Relaxed structures: I4/m Ti5Te4(110) on I4/mmm Ba2ZrO4(110)

3 cells of Ti5Te4(110) on 2 of Ba2ZrO4(110), with [1-11] along [1-1-1]; the film is strained by +0.4% and −1.8% in the plane and +0.6% along its normal. The learned potential PET-MAD placed the film on the substrate, for up to three pairs of terminations. DFT then relaxed up to 6 Å on each side of the interface, with the rest of the substrate held and the rest of the film rigid, and the same atoms of each slab alone.

The interface (28 Ba, 56 O, 24 Te, 30 Ti and 14 Zr atoms), relaxed in r2SCAN+rVV10:
152
Lattice="2.9569 6.7154 0 -8.8706 6.7154 0 0 0 48" pbc="T T F"
O -4.885 6.72 7.167
O 1.029 6.72 7.167
O 0.184 2.02 8.199
Ba -6.04 4.666 8.243
O -2.772 4.699 8.188
Ba -0.126 4.666 8.243
Zr -3.233 6.717 8.208
Zr 2.681 6.717 8.208
O -2.773 8.736 8.199
Ba -6.041 8.771 8.246
Ba -0.127 8.771 8.246
O -5.729 11.415 8.188
O -7.26 6.716 9.588
O -1.346 6.716 9.588
O -4.276 6.713 9.884
O 1.638 6.713 9.884
Ba 0.011 1.976 11.204
O -5.917 4.588 11.152
O -0.003 4.588 11.152
Ba -2.942 4.741 11.206
Zr -5.942 6.715 11.16
Zr -0.029 6.715 11.16
Ba -2.946 8.691 11.204
O -5.91 8.842 11.152
O 0.004 8.842 11.152
Ba -5.899 11.457 11.206
O -7.392 6.715 12.669
O -4.435 6.715 12.669
O -1.478 6.715 12.669
O 1.478 6.715 12.669
Zr 0 0 14.147
O 0 2.119 14.147
O -2.957 4.597 14.147
Ba -5.914 4.733 14.147
Ba 0 4.733 14.147
Zr -2.957 6.715 14.147
Ba -5.914 8.698 14.147
Ba 0 8.698 14.147
O -2.957 8.834 14.147
O -5.914 11.312 14.147
O -7.392 6.715 15.626
O -4.435 6.715 15.626
O -1.478 6.715 15.626
O 1.478 6.715 15.626
Ba 0 1.982 17.104
O -5.914 4.597 17.104
O 0 4.597 17.104
Ba -2.957 4.733 17.104
Zr -5.914 6.715 17.104
Zr 0 6.715 17.104
Ba -2.957 8.698 17.104
O -5.914 8.834 17.104
O 0 8.834 17.104
Ba -5.914 11.448 17.104
O -7.392 6.715 18.582
O -4.435 6.715 18.582
O -1.478 6.715 18.582
O 1.478 6.715 18.582
Zr 0 0 20.061
O 0 2.119 20.061
O -2.957 4.597 20.061
Ba -5.914 4.733 20.061
Ba 0 4.733 20.061
Zr -2.957 6.715 20.061
Ba -5.914 8.698 20.061
Ba 0 8.698 20.061
O -2.957 8.834 20.061
O -5.914 11.312 20.061
O -7.392 6.715 21.539
O -4.435 6.715 21.539
O -1.478 6.715 21.539
O 1.478 6.715 21.539
Ba -2.848 8.707 22.871
Ba -5.866 11.459 22.895
Ba -0.023 1.949 23.007
O -5.855 4.627 23.037
O -0.119 4.586 22.989
Ba -2.959 4.764 22.981
O 0.069 8.795 23.027
O -6.093 8.867 23.008
Zr -0.007 6.683 23.063
Zr -5.91 6.751 23.075
O -4.236 7.091 24.265
O 1.595 6.382 24.455
O -7.356 6.567 24.617
O -1.409 6.856 24.596
O -2.99 4.708 25.649
O 0.007 1.95 25.802
Ba -0.292 4.67 25.914
Ba -6.176 8.767 25.939
Ba -5.904 4.553 25.971
Zr -3.183 6.717 26.013
Ba -0.012 8.769 25.975
Zr 2.79 6.664 26.077
O -4.981 6.674 26.716
O -2.527 8.633 26.763
O -5.432 11.507 26.805
O 1.007 6.653 27.083
Te -2.058 6.058 28.814
Ti -2.42 8.818 28.782
Ti -5.319 11.162 28.811
Te 0.866 3.782 28.911
Ti 0.73 6.556 29.024
Te -5.08 8.422 29.009
Te -2.699 2.52 29.533
Te -5.589 4.75 29.546
Te -8.467 7.046 29.579
Ti -1.088 4.422 30.803
Ti -3.983 6.672 30.791
Ti -6.964 8.912 30.895
Ti 1.848 5.116 31.215
Ti -1.16 7.355 31.205
Ti -4.085 9.641 31.261
Ti -1.269 1.272 31.6
Ti -4.22 3.501 31.626
Ti -7.148 5.756 31.634
Te -2.62 5.444 32.832
Te 0.316 3.211 32.85
Te -5.545 7.666 32.86
Ti 0.068 5.881 33.452
Ti -2.889 8.119 33.452
Ti -5.846 10.358 33.452
Te 2.793 6.38 33.638
Te -0.164 8.619 33.638
Te -3.121 10.857 33.638
Te -0.629 4.987 35.987
Te -3.586 7.226 35.987
Te -6.543 9.464 35.987
Ti 2.099 5.488 36.172
Ti -0.858 7.726 36.172
Ti -3.814 9.965 36.172
Te -1.116 1.46 36.803
Te -4.073 3.699 36.803
Te -7.03 5.938 36.803
Ti 0.473 3.381 37.991
Ti -2.484 5.619 37.991
Ti -5.441 7.857 37.991
Ti 0.363 6.269 38.362
Ti -2.594 8.507 38.362
Ti -5.55 10.745 38.362
Ti -2.7 2.448 38.868
Ti -5.657 4.686 38.868
Ti -8.614 6.925 38.868
Te -1.118 4.351 40.072
Te -4.074 6.589 40.072
Te -7.031 8.828 40.072
Ti 1.59 4.823 40.341
Ti -1.367 7.062 40.341
Ti -4.324 9.3 40.341
Te 1.312 7.5 40.858
Te -1.645 9.738 40.858
Te -4.601 11.977 40.858

The strained slab of I4/m Ti5Te4(110) alone (24 Te and 30 Ti atoms), relaxed in r2SCAN+rVV10:
54
Lattice="2.9569 6.7154 0 -8.8706 6.7154 0 0 0 25.6" pbc="T T F"
Te 0.905 3.899 6.761
Te -2.052 6.137 6.76
Te -5.009 8.375 6.761
Ti 0.62 6.582 7.297
Ti -2.337 8.82 7.297
Ti -5.294 11.059 7.298
Te -2.594 2.563 7.545
Te -5.551 4.801 7.545
Te -8.508 7.04 7.545
Ti -1.022 4.443 8.737
Ti -3.978 6.682 8.737
Ti -6.935 8.92 8.737
Ti 1.845 5.134 9.244
Ti -1.111 7.372 9.244
Ti -4.068 9.611 9.244
Ti -1.216 1.305 9.619
Ti -4.173 3.543 9.62
Ti -7.13 5.782 9.62
Te 0.373 3.22 10.79
Te -2.584 5.459 10.79
Te -5.54 7.697 10.79
Ti 0.104 5.9 11.44
Ti -2.853 8.138 11.44
Ti -5.81 10.377 11.44
Te -0.128 8.638 11.625
Te -3.085 10.876 11.625
Te -6.042 13.115 11.625
Te -0.593 5.006 13.975
Te -3.549 7.245 13.975
Te -6.506 9.483 13.975
Ti 2.135 5.507 14.16
Ti -0.821 7.745 14.16
Ti -3.778 9.984 14.16
Te -1.08 1.48 14.791
Te -4.037 3.718 14.791
Te -6.994 5.957 14.791
Ti 0.509 3.4 15.979
Ti -2.447 5.638 15.979
Ti -5.404 7.877 15.979
Ti 0.4 6.288 16.35
Ti -2.557 8.526 16.35
Ti -5.514 10.764 16.35
Ti -2.664 2.467 16.855
Ti -5.621 4.705 16.855
Ti -8.578 6.944 16.855
Te -1.081 4.37 18.059
Te -4.038 6.608 18.059
Te -6.995 8.847 18.059
Ti 1.626 4.842 18.328
Ti -1.33 7.081 18.328
Ti -4.287 9.319 18.328
Te 1.349 7.519 18.846
Te -1.608 9.757 18.846
Te -4.565 11.996 18.846
